Relaxed structures from a DFT study of an O vacancy near the interface of amorphous HfO2 on amorphous In3GaZn2O8

They can include metastable forms and reference structures, such as a clean host or a free molecule. Learned potentials proposed many of the starting structures, and made any amorphous part.

A periodic cell (Ga20Hf80In60O319Zn40), relaxed in HSE06:
519
Lattice="11 11 0 -11 11 0 0 0 26.6804" pbc="T T T"
O 4.345 5.784 0.327
In 1.716 9.244 0.265
O 4.341 16.784 0.325
In 1.717 20.243 0.267
O -5.958 11.033 0.534
O 5.047 11.03 0.528
O -7.522 8.289 0.718
O 3.476 8.29 0.717
Ga 0.83 4.077 0.757
Ga 0.833 15.076 0.751
O -0.493 5.396 0.919
O -0.49 16.395 0.919
In -1.362 1.824 0.957
In -1.359 12.825 0.954
O 0.406 7.788 1.117
Zn -5.935 12.891 1.11
Zn 5.07 12.887 1.107
O 0.406 18.787 1.118
O -3.968 5.31 1.428
Zn -4.099 7.397 1.42
Zn 6.902 7.397 1.421
O -3.968 16.312 1.428
O -3.573 9.675 1.469
O 7.43 9.676 1.47
O -2.145 7.359 1.566
O -2.145 18.358 1.566
In -1.392 9.402 1.792
In -1.391 20.4 1.793
O 0.602 2.59 1.916
O 0.696 10.219 1.895
In -9.098 11.943 1.934
In 1.905 11.945 1.925
O 0.603 13.59 1.911
O 0.696 21.216 1.899
O 1.939 5.07 1.967
In -6.15 9.524 1.961
In 4.85 9.523 1.956
O 1.941 16.068 1.964
In 3.659 6.532 2.104
In 3.66 17.53 2.105
Zn -3.787 11.418 2.299
Zn 7.214 11.415 2.307
In -2.103 5.276 2.354
Ga 0.731 6.464 2.402
O -7.441 13.156 2.438
O 3.562 13.156 2.434
Zn -5.062 15.138 2.443
Zn 5.938 15.136 2.444
In -2.103 16.275 2.353
Ga 0.731 17.461 2.401
O -1.768 11.416 2.483
O 9.233 11.415 2.485
O -4.554 13.292 2.514
O 6.448 13.289 2.514
O -1.826 3.215 2.774
O -5.622 7.631 2.757
O 5.377 7.632 2.758
O -1.825 14.214 2.773
O -7.892 10.411 2.925
O 3.108 10.413 2.92
Zn 3.022 3.824 3.271
O 2.115 7.367 3.263
Zn 3.023 14.823 3.269
O 2.115 18.364 3.263
O 4.604 5.043 3.442
O 4.604 16.043 3.442
O -5.237 10.712 3.55
O 5.761 10.71 3.55
O -0.51 5.986 3.656
In 1.52 9.259 3.692
O -0.51 16.983 3.656
In 1.52 20.255 3.694
Zn 4.201 11.847 3.849
O -0.755 9.105 3.883
Zn -6.798 11.847 3.852
O -0.755 20.103 3.885
In 0.002 3.35 4.006
Zn -3.233 13.446 3.973
Zn 7.767 13.446 3.974
In 0.002 14.352 4.004
O -3.109 5.633 4.242
O -3.109 16.633 4.242
O 0.648 1.282 4.316
O 0.647 12.285 4.316
In -1.073 11.123 4.525
In 9.927 11.12 4.527
In -5.245 6.587 4.663
In 5.754 6.587 4.663
In -1.78 7.396 4.67
In -1.78 18.394 4.67
O 1.846 3.996 4.757
O 1.847 14.997 4.754
O -3.737 8.105 4.869
O 7.263 8.104 4.869
O -3.005 11.684 4.945
O 7.994 11.683 4.945
In -4.387 9.943 5.324
In 6.613 9.942 5.325
O -7.548 12.312 5.511
O 3.452 12.313 5.509
O -1.201 3.68 5.641
O -1.202 14.68 5.64
O 3.814 6.909 5.672
O -9.176 9.298 5.743
O 1.824 9.299 5.741
O -3.939 14.101 5.685
O 7.062 14.101 5.686
O 3.814 17.909 5.672
Ga -2.913 4.66 5.855
Ga -2.914 15.659 5.854
In 2.592 5.261 6.221
In 2.592 16.261 6.219
O -6.28 9.708 6.322
O 4.72 9.708 6.322
In -9.489 12.103 6.259
In 1.511 12.104 6.258
O -4.689 5.521 6.351
O -4.689 16.521 6.351
Ga -7.67 8.47 6.514
Ga 3.33 8.47 6.513
O -0.371 11.015 6.533
O 10.628 11.015 6.534
O -1.114 7.909 6.552
O -1.115 18.909 6.552
Ga -6.758 11.403 6.919
Ga 4.241 11.403 6.917
Zn -5.498 14.599 6.877
Zn 5.502 14.598 6.876
Zn 0.299 9.157 6.98
In -3.39 12.427 6.955
In 7.61 12.427 6.955
Zn 0.297 20.157 6.98
O -3.581 10.363 7.205
O 7.418 10.363 7.205
O -5.448 12.574 7.399
O 5.551 12.573 7.398
O 3.829 4.264 7.495
O -2.193 5.298 7.457
O 1.011 5.498 7.485
O 3.828 15.264 7.493
O -2.194 16.297 7.456
O 1.011 16.498 7.483
In -0.433 3.958 7.665
In -0.434 14.958 7.664
O 0.837 2.234 7.922
Ga -1.858 7.029 7.943
O -8.28 11.273 7.916
O 2.72 11.274 7.914
O 0.837 13.235 7.92
Ga -1.859 18.029 7.943
O -1.931 2.301 8.07
O -1.931 13.302 8.069
Zn -4.643 6.051 8.171
O 2.801 8.103 8.243
Zn -4.644 17.052 8.171
O 2.802 19.103 8.245
In -0.711 11.566 8.57
In 10.29 11.567 8.573
O -3.468 7.546 8.739
O 7.531 7.546 8.739
O -4.672 15.081 8.81
O 6.328 15.08 8.809
O 0.465 9.752 8.867
O 0.463 20.753 8.867
Zn 1.466 6.709 8.978
Zn 1.465 17.709 8.976
In -3.976 9.651 9.088
In 7.023 9.652 9.088
O -0.596 7.007 9.29
O -0.597 18.008 9.289
Zn -5.583 12.319 9.416
Zn 5.416 12.319 9.415
Zn -8.878 12.919 9.361
Zn 2.121 12.92 9.36
In 4.298 4.461 9.543
In -8.399 9.773 9.53
In 2.604 9.774 9.529
In 4.297 15.461 9.541
O -5.988 10.387 9.573
O 5.011 10.387 9.573
In -2.987 3.353 9.748
O -1.974 10.033 9.736
O 9.025 10.034 9.737
O -3.715 12.253 9.725
O 7.283 12.252 9.726
In -2.986 14.353 9.747
O -0.973 4.224 9.791
O -5.74 6.413 9.829
O 5.259 6.415 9.829
O -0.973 15.225 9.789
O -7.023 13.45 9.885
O 3.977 13.451 9.886
O 2.653 5.646 10.248
O 2.652 16.646 10.247
Ga -0.506 8.789 10.261
Ga -0.508 19.79 10.261
O -0.585 1.186 10.525
O -0.585 12.187 10.521
O 1.317 8.023 10.714
O -8.694 11.436 10.743
O 2.308 11.437 10.742
O 1.316 19.026 10.711
Ga -1.208 5.892 10.778
Ga -1.208 16.893 10.778
In -4.005 7.042 10.986
In 6.996 7.043 10.985
In 3.767 7.172 11.135
In 3.767 18.17 11.133
O 1.641 2.953 11.188
O -2.999 5.257 11.165
O -4.364 9.059 11.157
O 6.636 9.06 11.156
In -2.488 11.575 11.25
O 1.641 13.954 11.182
O -2.999 16.259 11.165
O -1.845 7.651 11.323
In 8.51 11.574 11.251
O -1.844 18.653 11.325
O -7.434 9.137 11.533
O 3.566 9.139 11.535
Ga -5.844 10.12 11.535
Ga 5.156 10.122 11.536
In -0.398 3.019 11.58
In -0.397 14.019 11.578
O -2.493 2.696 11.767
Zn 0.749 11.374 11.847
O -2.493 13.698 11.768
Zn -10.252 11.376 11.853
In -7.442 12.91 11.919
In 3.555 12.911 11.921
O 4.038 4.058 12.109
In 2.026 4.774 12.105
O -0.207 9.677 12.085
O 4.036 15.058 12.11
In 2.024 15.773 12.104
O -0.208 20.679 12.086
O -0.133 5.22 12.167
O -5.58 11.874 12.218
O 5.418 11.877 12.22
O -0.133 16.222 12.165
O -5.602 6.741 12.544
O 5.401 6.741 12.544
In 1.311 8.31 12.787
In 1.311 19.312 12.783
Zn -2.961 4.2 12.905
Zn -2.96 15.202 12.906
O -2.944 10.692 13.025
O 8.05 10.691 13.026
In -1.889 8.788 13.079
In -1.888 19.79 13.082
O -0.172 1.518 13.167
O 2.597 6.589 13.165
O -0.173 12.513 13.156
O 2.592 17.587 13.164
Ga 4.968 5.089 13.271
Ga 4.966 16.09 13.272
O -8.377 12.003 13.562
O 2.62 12.007 13.564
O -5.799 9.852 13.669
O 5.203 9.854 13.669
O -4.613 15.094 13.804
O 6.386 15.095 13.803
O -0.314 7.479 13.855
O 1.232 14.931 13.95
O -0.309 18.483 13.857
O 1.241 3.937 13.955
Zn -5.135 8.044 13.978
Zn 5.867 8.046 13.976
O -3.276 7.737 14.099
O 7.726 7.742 14.103
Hf -4.639 11.412 14.209
Hf 6.363 11.414 14.208
Zn -7.626 10.363 14.331
Zn 3.374 10.365 14.328
O -1.807 4.577 14.418
Hf -0.038 5.571 14.37
O -1.809 15.595 14.417
Hf -0.033 16.574 14.37
O 2.231 8.767 14.649
O 2.23 19.767 14.645
Hf 1.208 2.037 14.681
Zn -1.211 11.742 14.698
Zn 9.802 11.749 14.719
Hf 1.195 13.032 14.684
O 4.313 5.299 15.007
O 4.316 16.303 15.009
O -5.78 12.924 15.097
O 5.218 12.929 15.099
Hf 3.13 6.993 15.345
Hf 3.128 17.999 15.342
O -10.501 10.961 15.401
O 0.494 10.961 15.39
O -2.925 11.466 15.388
O 8.081 11.476 15.388
Zn -2.717 6.72 15.575
Zn -2.713 17.719 15.575
O -0.521 2.463 15.686
O -6.111 7.976 15.674
O 4.889 7.978 15.669
O -0.552 13.449 15.663
O 1.468 5.94 15.814
Hf -5.181 14.899 15.776
Hf 5.82 14.905 15.775
O 1.482 16.914 15.816
O -1.005 5.944 16.25
O -5.131 10.763 16.184
O 5.874 10.766 16.183
O -8.511 13.381 16.223
O 2.466 13.382 16.232
O -7.875 10.713 16.288
O 3.125 10.724 16.285
O -0.993 16.953 16.251
Hf -1.741 3.863 16.446
O -4.048 5.454 16.394
O -3.516 13.818 16.394
O 7.488 13.821 16.394
Hf -1.742 14.869 16.44
O -4.051 16.453 16.39
Hf -9.625 9.743 16.682
Hf 1.374 9.75 16.673
Hf -6.652 12.207 16.847
Hf 4.346 12.217 16.845
O -3.359 7.943 17.068
O 7.644 7.941 17.067
Hf -5.189 8.935 17.202
Hf 5.812 8.934 17.196
O 2.483 7.842 17.264
Hf -3.216 11.932 17.317
Hf 7.785 11.929 17.318
O -6.34 14.393 17.346
O 4.665 14.395 17.344
O 2.478 18.832 17.256
O -0.215 8.322 17.377
O -0.206 19.299 17.385
O 0.214 4.165 17.626
Hf 0.629 6.448 17.634
O 0.144 15.123 17.599
Hf 0.647 17.423 17.64
O -1.536 10.706 17.673
O 9.462 10.7 17.678
Hf 2.029 3.305 17.902
Hf 2.023 14.323 17.912
O -1.733 2.107 18.227
O -2.338 4.675 18.219
O -1.749 13.098 18.243
O -2.358 15.67 18.219
Hf -1.967 8.83 18.347
O -5.055 12.278 18.326
O 5.945 12.271 18.323
Hf -1.96 19.817 18.349
Hf -3.909 6.028 18.355
O -5.684 7.396 18.439
O 5.31 7.384 18.422
Hf -3.918 17.026 18.354
O -6.5 9.899 18.528
O 4.493 9.882 18.523
O -3.781 10.032 18.524
O 7.217 10.024 18.524
O -9.714 10.686 18.477
O 1.289 10.687 18.47
O -7.636 12.868 18.67
O 3.367 12.891 18.679
O 2.186 16.194 18.709
O 0.903 2.154 19.124
O 0.903 13.146 19.127
Hf -0.51 0.582 19.227
Hf -0.511 11.582 19.228
O -5.011 15.81 19.339
O 5.991 15.808 19.324
Hf -0.918 3.7 19.44
Hf 3.612 8.126 19.374
Hf -7.366 8.158 19.408
Hf -5.771 14.005 19.447
Hf 5.249 13.996 19.448
Hf -0.942 14.692 19.435
O -0.296 5.885 19.51
O -2.64 7.2 19.5
O -0.306 16.893 19.507
O -2.651 18.198 19.502
O 1.507 7.71 19.743
O 1.521 18.738 19.759
O -0.978 9.505 19.997
Hf -5.105 10.711 20.032
Hf 5.886 10.678 20.029
O -0.979 20.501 20
Hf -8.502 11.691 20.099
Hf 2.501 11.68 20.086
O -4.181 13.439 20.512
O 6.833 13.451 20.514
Hf 1.529 5.784 20.649
O 3.608 6.505 20.611
Hf 1.538 16.796 20.634
O -1.161 1.959 20.697
O -2.273 4.51 20.73
O 2.714 9.712 20.731
O -6.489 12.042 20.732
O 4.52 12.031 20.723
O -1.161 12.955 20.703
O -2.279 15.508 20.737
O 3.637 17.564 20.66
O -8.282 9.731 20.751
O -5.933 9.037 20.909
O 5.06 9.009 20.903
O -10.364 11.201 21.004
O 0.644 11.197 21
O 0.496 15.006 21.032
O 0.483 4.009 21.063
Hf -1.692 6.352 21.141
Hf -1.691 17.351 21.14
Hf 0.708 9.084 21.188
O -6.683 14.684 21.17
O 4.308 14.691 21.152
Hf 0.71 20.088 21.194
O -3.682 10.639 21.387
O 7.308 10.629 21.387
O -8.701 12.936 21.728
O 2.31 12.931 21.714
O 0.109 6.995 21.884
O 0.114 17.993 21.882
Hf -3.52 14.492 21.992
Hf 7.496 14.498 21.997
Hf 0.315 2.154 22.089
O -2.951 7.614 22.102
Hf 0.33 13.159 22.073
O -2.949 18.615 22.103
Hf 4.392 5.491 22.225
Hf 4.398 16.495 22.234
O -4.584 5.216 22.389
O -4.586 16.218 22.394
O 2.266 5.653 22.547
O 2.263 16.644 22.535
Hf -7.095 9.149 22.604
Hf 3.901 9.148 22.594
Hf -2.785 9.529 22.666
Hf 8.213 9.527 22.668
Hf -6.846 13.154 22.663
Hf 4.162 13.151 22.652
O 1.963 8.574 22.82
O -0.769 9.412 22.795
O 1.968 19.571 22.826
O -0.77 20.41 22.8
O -2.139 5.364 23.079
O -6.79 11.044 23.128
O 4.213 11.041 23.119
O -2.132 16.373 23.079
O -2.093 2.62 23.275
O -6.2 7.38 23.274
O 4.779 7.375 23.262
O -4.807 13.365 23.265
O 6.202 13.365 23.258
O -2.112 13.627 23.277
O 4.038 4.06 23.643
O 4.041 15.051 23.638
O 0.601 0.685 23.726
O 0.604 11.687 23.718
O 0.431 3.256 23.827
Hf -3.729 6.59 23.802
Hf 1.355 6.881 23.83
O 0.424 14.255 23.814
Hf -3.724 17.588 23.801
Hf 1.354 17.872 23.822
O -2.378 10.918 24.248
O 8.622 10.916 24.249
O 7.283 8.648 24.266
O -3.71 8.65 24.266
Hf -1.282 15.221 24.55
Hf -1.276 4.221 24.552
O -7.787 12.833 24.571
O 3.213 12.83 24.559
Hf -0.48 10.259 24.685
Hf -3.459 12.709 24.673
Hf 7.544 12.706 24.67
Hf -0.482 21.254 24.691
O 3.754 9.212 24.845
O -0.062 5.921 24.908
O -7.247 9.212 24.851
O -4.858 11.2 24.946
O 6.143 11.202 24.941
O -0.059 16.917 24.91
O -5.237 5.811 25.002
O 5.765 5.82 25.002
O 2.816 17.315 25.043
O 2.81 6.32 25.058
O 0.596 8.519 25.24
O 0.594 19.513 25.242
Hf 1.172 1.908 25.265
Hf -6.867 11.126 25.272
Hf 4.134 11.126 25.264
Hf 1.173 12.911 25.255
O -2.961 3.514 25.475
O -2.579 6.253 25.483
O -2.961 14.514 25.485
O -2.575 17.249 25.483
Hf 3.848 4.349 25.609
Hf -6.503 7.402 25.59
Hf 4.497 7.403 25.588
Hf 3.853 15.347 25.605
Hf -3.694 9.901 26.075
Hf 7.302 9.902 26.077
O -0.149 0.578 26.195
O -0.407 3.128 26.213
O -1.693 9.159 26.217
O -0.145 11.582 26.189
O -0.403 14.13 26.207
O -1.697 20.156 26.216
O 2.162 3.52 26.284
Zn -4.236 4.691 26.305
O 2.165 14.52 26.277
Zn -4.239 15.695 26.305
Hf -0.97 7.118 26.364
O -5.734 14.201 26.41
O 5.268 14.199 26.409
Hf -0.967 18.115 26.363
O -8.62 11.297 26.509
O 2.383 11.298 26.504
O -4.95 8.313 26.554
O 6.046 8.316 26.56
O -3.039 11.97 26.627
O 7.959 11.971 26.626
